Relaxed crystal structures

KFeAlH6 (P312), relaxed in r2SCAN:
{"group": "P312", "cell": {"a": 4.295, "c": 5.839}, "sites": [["K", "1a", 0, 0, 0], ["Fe", "1d", "1/3", "2/3", 0.5], ["Al", "1f", "2/3", "1/3", 0.5], ["H", "6l", 0.0391, 0.3821, 0.3328]]}

K4Mg3H10 (I4/mmm), relaxed in r2SCAN:
{"group": "I4/mmm", "cell": {"a": 3.999, "c": 29.49}, "sites": [["K", "4e", 0, 0, 0.2987], ["K", "4e", 0, 0, 0.4326], ["Mg", "2a", 0, 0, 0], ["Mg", "4e", 0, 0, 0.1356], ["H", "4c", 0, 0.5, 0], ["H", "4e", 0, 0, 0.0677], ["H", "4e", 0, 0, 0.2032], ["H", "8g", 0, 0.5, 0.1352]]}
